Relaxed surfaces of Co14Cu (P42/mnm)

Miller indices refer to the conventional cell with roughly a = 8.5 Å, c = 4.5 Å. A slab's termination, or an adsorbate's site, needn't be the most stable one. Unless it was free, the lattice is the bulk crystal's, which may come from another functional.

A (001) slab (84 Co and 6 Cu atoms, net moment 156.3 μB), relaxed in r2SCAN:
90
Lattice="8.5386 0 0 0 8.5386 0 0 0 27.6547" pbc="T T F"
Co 1.81 1.81 7.186
Co 6.728 6.728 7.186
Cu 0 0 7.716
Co 6.267 0.534 8.284
Co 8.005 2.272 8.284
Co 0.534 6.267 8.284
Co 2.272 8.005 8.284
Co 3.949 1.149 8.393
Co 1.149 3.949 8.393
Co 7.389 4.589 8.393
Co 4.589 7.389 8.393
Co 3.394 3.394 8.456
Co 5.145 5.145 8.456
Co 5.751 2.788 9.06
Co 2.788 5.751 9.06
Co 1.467 1.467 9.336
Co 7.071 7.071 9.336
Co 7.71 0.829 10.41
Co 0.829 7.71 10.41
Co 5.418 0.329 10.464
Co 3.689 1.99 10.529
Co 8.21 3.12 10.464
Co 1.99 3.689 10.529
Co 6.548 4.85 10.529
Co 0.329 5.418 10.464
Co 4.85 6.548 10.529
Co 3.12 8.21 10.464
Cu 4.269 4.269 10.566
Co 5.884 2.654 11.449
Co 2.654 5.884 11.449
Co 1.549 1.549 11.591
Co 6.99 6.99 11.591
Cu 0 0 12.691
Co 6.276 0.574 12.702
Co 3.966 1.148 12.733
Co 7.965 2.263 12.702
Co 3.423 3.423 12.742
Co 1.148 3.966 12.733
Co 7.391 4.573 12.733
Co 5.115 5.115 12.742
Co 0.574 6.276 12.702
Co 4.573 7.391 12.733
Co 2.263 7.965 12.702
Co 5.811 2.727 13.759
Co 2.727 5.811 13.759
Co 1.542 1.542 13.896
Co 6.997 6.997 13.896
Co 5.417 0.304 14.922
Co 7.693 0.846 14.913
Co 8.235 3.122 14.922
Co 0.304 5.417 14.922
Co 0.846 7.693 14.913
Co 3.122 8.235 14.922
Co 3.696 2.006 14.952
Co 2.006 3.696 14.952
Cu 4.269 4.269 14.964
Co 6.532 4.843 14.952
Co 4.843 6.532 14.952
Co 5.818 2.72 16.064
Co 2.72 5.818 16.064
Co 1.615 1.615 16.205
Co 6.923 6.923 16.205
Cu 0 0 17.089
Co 6.26 0.58 17.126
Co 7.958 2.279 17.126
Co 0.58 6.26 17.126
Co 2.279 7.958 17.126
Co 3.941 1.149 17.19
Co 3.441 3.441 17.244
Co 1.149 3.941 17.19
Co 7.39 4.598 17.19
Co 5.098 5.098 17.244
Co 4.598 7.39 17.19
Co 5.737 2.802 18.319
Co 2.802 5.737 18.319
Co 1.482 1.482 18.595
Co 7.057 7.057 18.595
Co 7.663 0.876 19.198
Co 0.876 7.663 19.198
Co 5.419 0.32 19.262
Co 8.219 3.12 19.262
Co 0.32 5.419 19.262
Co 3.12 8.219 19.262
Co 3.735 1.998 19.371
Co 1.998 3.735 19.371
Co 6.541 4.803 19.371
Co 4.803 6.541 19.371
Cu 4.269 4.269 19.939
Co 6.08 2.459 20.469
Co 2.459 6.08 20.469

A (001) slab (84 Co and 6 Cu atoms, net moment 155.7 μB), relaxed in r2SCAN with the first 30 atoms held:
90
Lattice="8.5386 0 0 0 8.5386 0 0 0 26.5256" pbc="T T F"
Co 1.556 1.556 11.573
Co 5.825 2.713 11.58
Co 2.713 5.825 11.58
Co 6.983 6.983 11.573
Cu 0 0 12.702
Co 6.266 0.569 12.702
Co 3.966 1.153 12.702
Co 7.97 2.272 12.702
Co 3.43 3.43 12.702
Co 1.153 3.966 12.702
Co 7.386 4.572 12.702
Co 5.109 5.109 12.702
Co 0.569 6.266 12.702
Co 4.572 7.386 12.702
Co 2.272 7.97 12.702
Co 1.556 1.556 13.831
Co 5.825 2.713 13.824
Co 2.713 5.825 13.824
Co 6.983 6.983 13.831
Co 5.422 0.303 14.953
Co 7.699 0.839 14.953
Co 3.701 1.997 14.953
Co 8.236 3.117 14.953
Co 1.997 3.701 14.953
Cu 4.269 4.269 14.953
Co 6.542 4.838 14.953
Co 0.303 5.422 14.953
Co 4.838 6.542 14.953
Co 0.839 7.699 14.953
Co 3.117 8.236 14.953
Co 1.818 1.818 7.145
Co 6.72 6.72 7.145
Co 5.583 2.955 7.16
Co 2.955 5.583 7.16
Cu 0 0 7.697
Co 6.241 0.553 8.164
Co 7.986 2.298 8.164
Co 0.553 6.241 8.164
Co 2.298 7.986 8.164
Co 3.975 1.181 8.283
Co 3.421 3.421 8.334
Co 1.181 3.975 8.283
Co 7.358 4.563 8.283
Co 5.118 5.118 8.334
Co 4.563 7.358 8.283
Co 1.459 1.459 9.296
Co 5.876 2.663 9.326
Co 2.663 5.876 9.326
Co 7.08 7.08 9.296
Co 5.429 0.314 10.428
Co 7.709 0.829 10.413
Co 8.224 3.109 10.428
Co 0.314 5.429 10.428
Co 0.829 7.709 10.413
Co 3.109 8.224 10.428
Co 3.686 1.987 10.487
Co 1.987 3.686 10.487
Cu 4.269 4.269 10.489
Co 6.552 4.852 10.487
Co 4.852 6.552 10.487
Co 1.609 1.609 16.166
Co 5.784 2.754 16.179
Co 2.754 5.784 16.179
Co 6.929 6.929 16.166
Cu 0 0 17.087
Co 6.268 0.58 17.118
Co 7.959 2.27 17.118
Co 0.58 6.268 17.118
Co 2.27 7.959 17.118
Co 3.96 1.155 17.183
Co 3.436 3.436 17.23
Co 1.155 3.96 17.183
Co 7.383 4.579 17.183
Co 5.102 5.102 17.23
Co 4.579 7.383 17.183
Co 5.864 2.674 18.549
Co 2.674 5.864 18.549
Co 1.459 1.459 18.56
Co 7.079 7.079 18.56
Co 5.414 0.312 19.221
Co 7.654 0.885 19.159
Co 8.226 3.125 19.221
Co 0.312 5.414 19.221
Co 0.885 7.654 19.159
Co 3.125 8.226 19.221
Co 3.675 1.974 19.301
Co 1.974 3.675 19.301
Co 6.565 4.864 19.301
Co 4.864 6.565 19.301
Cu 4.269 4.269 19.536

A (100) slab (56 Co and 4 Cu atoms, net moment 104.6 μB), relaxed in r2SCAN with the first 30 atoms held:
60
Lattice="4.5026 0 0 0 8.5386 0 0 0 30.9143" pbc="T T F"
Cu 0 0 11.339
Co 2.251 3.117 11.642
Co 0 2.272 11.908
Co 2.251 0.839 12.179
Co 0 4.572 12.492
Co 1.129 6.983 12.895
Co 3.373 6.983 12.895
Co 2.251 4.838 13.336
Co 0 0.569 13.612
Co 1.122 2.713 14.053
Co 3.38 2.713 14.053
Co 2.251 0.303 14.456
Co 0 5.109 14.769
Co 2.251 6.542 15.04
Co 0 7.386 15.306
Cu 2.251 4.269 15.609
Co 0 1.153 15.912
Co 2.251 1.997 16.177
Co 0 3.43 16.448
Co 2.251 8.236 16.761
Co 1.122 5.825 17.165
Co 3.38 5.825 17.165
Co 0 7.97 17.606
Co 2.251 3.701 17.881
Co 1.129 1.556 18.322
Co 3.373 1.556 18.322
Co 0 3.966 18.725
Co 2.251 7.699 19.039
Co 0 6.266 19.309
Co 2.251 5.422 19.575
Cu 2.251 4.429 6.998
Co 0 1.263 7.584
Co 2.251 2.072 7.673
Co 0 3.582 7.97
Co 2.251 8.307 8.237
Co 1.128 5.845 8.727
Co 3.374 5.845 8.727
Co 0 7.959 9.008
Co 2.251 3.742 9.254
Co 1.134 1.571 9.795
Co 3.369 1.571 9.795
Co 0 3.945 10.221
Co 2.251 7.71 10.458
Co 0 6.273 10.8
Co 2.251 5.428 11.063
Cu 0 8.527 19.908
Co 2.251 3.134 20.173
Co 0 2.266 20.407
Co 2.251 0.84 20.736
Co 0 4.584 20.987
Co 1.134 6.961 21.453
Co 3.369 6.961 21.453
Co 2.251 4.812 22.058
Co 0 0.633 22.203
Co 1.129 2.743 22.434
Co 3.373 2.743 22.434
Co 2.251 0.262 22.953
Co 0 5.202 23.135
Co 2.251 6.538 23.58
Co 0 7.423 23.668

A (110) slab (56 Co and 4 Cu atoms, net moment 104.8 μB), relaxed in r2SCAN with the first 22 atoms held:
60
Lattice="4.5026 0 0 0 12.0755 0 0 0 25.0286" pbc="T T F"
Co 0 1.99 10.69
Co 0 10.086 10.69
Co 1.129 6.038 10.907
Co 3.373 6.038 10.907
Co 2.251 1.205 11.099
Co 2.251 3.62 11.118
Co 2.251 8.456 11.118
Co 2.251 10.871 11.099
Co 0 0 11.921
Co 0 4.029 11.903
Co 0 8.047 11.903
Cu 2.251 0 13.108
Co 1.122 2.2 13.108
Co 3.38 2.2 13.108
Co 2.251 4.851 13.108
Cu 0 6.038 13.108
Co 2.251 7.225 13.108
Co 1.122 9.875 13.108
Co 3.38 9.875 13.108
Co 0 0 14.295
Co 0 4.029 14.312
Co 0 8.047 14.312
Cu 0 0 6.833
Cu 2.251 6.038 6.883
Co 2.251 1.204 7.218
Co 2.251 10.872 7.218
Co 1.126 3.798 7.294
Co 3.377 3.798 7.294
Co 1.126 8.278 7.294
Co 3.377 8.278 7.294
Co 0 6.038 8.099
Co 0 1.944 8.185
Co 0 10.132 8.185
Co 2.251 4.887 9.042
Co 2.251 7.189 9.042
Co 2.251 2.429 9.105
Co 2.251 9.647 9.105
Co 1.129 0 9.19
Co 3.374 0 9.19
Co 0 4.059 9.516
Co 0 8.017 9.516
Co 2.251 1.225 15.088
Co 2.251 10.851 15.088
Co 2.251 3.642 15.163
Co 2.251 8.434 15.163
Co 1.135 6.038 15.362
Co 3.368 6.038 15.362
Co 0 1.962 15.536
Co 0 10.113 15.536
Co 0 3.955 16.716
Co 0 8.12 16.716
Co 1.128 0 16.879
Co 3.374 0 16.879
Co 2.251 2.35 17.15
Co 2.251 4.832 17.237
Co 2.251 7.243 17.237
Co 2.251 9.725 17.15
Co 0 6.038 17.546
Co 0 1.893 17.858
Co 0 10.182 17.858

A (101) slab (84 Co and 6 Cu atoms, net moment 157.2 μB), relaxed in r2SCAN with the first 30 atoms held:
90
Lattice="8.5386 0 0 0 9.6531 0 0 0 25.5483" pbc="T T F"
Co 3.701 1.384 11.053
Co 0.569 6.21 11.053
Co 8.236 0.394 11.575
Co 4.572 5.22 11.575
Co 1.556 2.297 11.84
Co 2.272 4.703 11.847
Co 2.713 7.124 11.84
Co 1.997 9.53 11.847
Cu 0 4.2 12.113
Cu 4.269 9.027 12.113
Co 5.825 1.277 12.386
Co 6.266 3.697 12.378
Co 6.983 6.103 12.386
Co 6.542 8.524 12.378
Co 3.966 3.181 12.65
Co 0.303 8.007 12.65
Co 7.97 2.19 13.173
Co 4.838 7.017 13.173
Co 3.43 1.166 13.713
Co 0.839 5.993 13.713
Co 1.556 3.351 13.837
Co 2.713 8.177 13.837
Co 1.153 0.692 13.963
Co 3.117 5.518 13.963
Co 7.386 0.156 14.245
Co 5.422 4.982 14.245
Co 5.825 2.324 14.371
Co 6.983 7.15 14.371
Co 7.699 4.508 14.496
Co 5.109 9.335 14.496
Co 0.222 4.396 7.368
Co 4.048 9.222 7.368
Cu 8.409 2.006 7.802
Cu 4.399 6.832 7.802
Co 1.742 0.228 7.905
Co 2.092 2.765 7.903
Co 4.446 3.312 7.859
Co 2.527 5.054 7.905
Co 2.177 7.592 7.903
Co 8.362 8.139 7.859
Co 6.089 1.309 8.307
Co 6.719 6.135 8.307
Co 6.748 3.637 8.409
Co 6.06 8.463 8.409
Co 3.792 1.33 8.769
Co 0.477 6.156 8.769
Co 7.968 0.207 9.23
Co 4.84 5.034 9.23
Co 0.752 3.913 9.704
Co 3.518 8.739 9.704
Co 1.426 1.359 9.812
Co 2.843 6.185 9.812
Co 3.045 3.474 10.003
Co 1.224 8.3 10.003
Co 5.373 2.877 10.246
Co 7.435 7.703 10.246
Co 5.786 0.178 10.319
Co 7.022 5.005 10.319
Co 7.654 2.411 10.48
Co 5.154 7.238 10.48
Co 3.722 3.506 15.031
Co 0.547 8.333 15.031
Co 8.203 2.496 15.568
Co 4.605 7.323 15.568
Co 1.989 1.965 15.765
Co 2.28 6.791 15.765
Co 1.629 4.398 15.914
Co 2.64 9.224 15.914
Cu 4.248 1.41 16.013
Cu 0.021 6.236 16.013
Co 6.533 0.888 16.325
Co 6.275 5.714 16.325
Co 5.815 3.345 16.444
Co 6.993 8.171 16.444
Co 0.362 0.533 16.835
Co 3.907 5.359 16.835
Co 8.03 4.309 17.28
Co 4.778 9.136 17.28
Co 3.436 3.212 17.483
Co 0.834 8.038 17.483
Co 1.158 2.72 17.792
Co 3.111 7.547 17.792
Co 2.708 0.721 17.93
Co 1.561 5.547 17.93
Co 7.368 2.235 18.04
Co 5.44 7.062 18.04
Co 5.07 1.669 18.256
Co 7.738 6.495 18.256
Co 5.797 4.561 18.354
Co 7.011 9.387 18.354

A (210) slab (84 Co and 6 Cu atoms, net moment 156.9 μB), relaxed in r2SCAN with the first 34 atoms held:
90
Lattice="4.5026 0 0 0 19.093 0 0 0 26.4228" pbc="T T F"
Cu 2.251 9.546 11.02
Co 1.129 3.123 11.198
Co 3.373 3.123 11.198
Co 0 13.749 11.151
Co 1.122 11.634 11.716
Co 3.38 11.634 11.716
Co 2.251 5.483 11.762
Co 2.251 18.197 11.806
Co 0 0.787 11.915
Co 0 9.171 12.146
Co 0 17.561 12.422
Co 2.251 7.768 12.545
Co 2.251 1.402 12.551
Co 2.251 14.148 12.554
Co 0 6.894 12.684
Cu 0 15.274 12.929
Co 0 4.561 13.174
Co 2.251 3.687 13.313
Co 2.251 10.054 13.307
Co 2.251 16.4 13.304
Co 0 12.988 13.437
Co 0 2.285 13.712
Co 0 10.669 13.943
Co 2.251 5.972 14.096
Co 2.251 12.351 14.052
Co 1.122 18.915 14.142
Co 3.38 18.915 14.142
Co 1.129 8.333 14.66
Co 3.373 8.333 14.66
Co 0 16.799 14.707
Cu 2.251 1.909 14.838
Co 0 6.112 14.969
Co 1.129 14.579 15.017
Co 3.373 14.579 15.017
Co 0 12.926 7.138
Co 1.112 10.791 7.59
Co 3.391 10.791 7.59
Co 2.251 13.076 7.935
Co 2.251 6.856 8.124
Co 0 8.452 8.138
Co 0 6.169 8.629
Co 2.251 15.421 8.637
Co 0 16.694 8.648
Co 2.251 9.05 8.701
Cu 0 3.808 8.885
Co 0 14.474 8.89
Co 2.251 2.754 9.083
Co 0 12.182 9.339
Co 2.251 17.665 9.398
Co 2.251 5.043 9.517
Co 2.251 11.368 9.575
Co 0 1.541 9.655
Co 0 9.904 9.915
Co 2.251 0.818 10.235
Co 2.251 13.657 10.247
Co 0 18.328 10.164
Co 1.118 7.464 10.341
Co 3.384 7.464 10.341
Co 0 5.285 10.817
Co 1.135 15.993 10.803
Co 3.367 15.993 10.803
Co 1.119 3.973 15.506
Co 3.384 3.973 15.506
Co 2.251 10.576 15.582
Co 2.251 16.916 15.629
Co 0 12.277 15.699
Co 0 1.519 15.947
Co 0 9.862 16.243
Co 2.251 0.077 16.3
Co 2.251 6.478 16.34
Co 2.251 12.867 16.426
Co 0 18.314 16.543
Cu 0 7.625 16.934
Co 2.251 8.793 16.946
Co 0 15.999 16.977
Co 2.251 15.064 17.12
Co 2.251 2.401 17.165
Co 0 5.287 17.194
Co 0 3.01 17.698
Co 2.251 4.621 17.693
Co 1.125 11.266 17.732
Co 3.378 11.266 17.732
Co 0 13.659 17.672
Co 2.251 17.47 18.044
Co 1.108 0.653 18.264
Co 3.395 0.653 18.264
Cu 2.251 13.242 18.829
Co 0 17.602 18.802
Co 1.111 15.453 19.092
Co 3.391 15.453 19.092

A (111) slab (84 Co and 6 Cu atoms, net moment 157.4 μB), relaxed in r2SCAN with the first 36 atoms held:
90
Lattice="9.6531 0 0 2.1002 9.4218 0 0 0 24.6091" pbc="T T F"
Co 4.433 1.004 10.32
Co 4.603 3.69 10.264
Co 1.944 4.108 10.32
Cu 0.626 0.502 10.679
Co 7.245 4.287 10.679
Co 5.76 6.139 10.679
Co 6.472 0 11.039
Co 1.408 6.317 11.039
Co 8.403 6.736 11.095
Co 8.376 1.797 11.585
Co 3.576 7.785 11.585
Co 5.956 2.2 11.764
Co 3.443 5.335 11.764
Co 10.587 8.487 11.775
Co 2.636 0.569 11.88
Co 1.129 2.449 11.88
Co 9.26 4.324 11.869
Co 6.235 8.097 11.869
Co 3.55 2.846 12.074
Cu 5.453 4.371 12.484
Co 7.356 5.897 12.894
Co 4.671 0.645 13.1
Co 1.646 4.418 13.1
Co 9.776 6.293 13.088
Co 8.269 8.173 13.088
Co 0.318 0.255 13.194
Co 7.463 3.408 13.204
Co 4.95 6.543 13.204
Co 7.329 0.957 13.384
Co 2.529 6.946 13.384
Co 2.503 2.006 13.873
Co 9.497 2.425 13.93
Co 4.433 8.742 13.93
Co 5.145 2.603 14.289
Co 3.66 4.455 14.289
Cu 10.279 8.24 14.289
Cu 2.509 2.012 7.056
Co 9.297 5.869 7.359
Co 7.751 7.798 7.359
Co 10.559 8.464 7.4
Co 8.447 1.594 7.663
Co 3.394 7.898 7.663
Co 3.731 0.045 7.873
Co 0.856 3.631 7.873
Co 0.837 0.671 8.246
Co 8.022 3.821 8.189
Co 5.474 6.999 8.189
Co 6.247 0.331 8.322
Co 4.65 2.21 8.298
Co 3.169 4.058 8.298
Co 1.682 6.026 8.322
Co 5.652 4.531 8.459
Cu 7.471 5.989 8.885
Co 9.431 7.56 9.167
Co 2.413 1.935 9.535
Co 6.719 2.321 9.476
Co 3.727 6.053 9.476
Co 8.243 0.391 9.556
Co 9.522 5.048 9.601
Co 2.175 7.96 9.556
Co 6.999 8.195 9.601
Co 9.48 2.635 9.701
Co 4.634 8.68 9.701
Co 8.982 4.603 14.711
Co 6.275 5.03 14.74
Co 6.447 7.765 14.711
Co 6.252 0.088 15.217
Co 1.446 6.083 15.217
Co 3.86 0.61 15.372
Co 8.7 0.784 15.438
Co 1.435 3.635 15.372
Co 2.658 8.321 15.438
Co 7.213 2.648 15.474
Co 4.153 6.464 15.474
Co 8.427 6.755 15.462
Co 1.386 1.111 15.634
Co 5.074 4.068 16.392
Co 5.4 1.749 16.685
Cu 3.114 2.497 16.653
Co 9.362 2.712 16.663
Co 7.618 4.566 16.695
Co 2.881 4.89 16.685
Co 6.114 6.442 16.695
Co 9.959 7.983 16.698
Co 4.684 8.547 16.663
Co 9.887 5.326 16.955
Co 7.35 8.492 16.955
Co 7.433 0.814 17.296
Co 2.412 7.078 17.296
Co 0.179 0.143 17.414
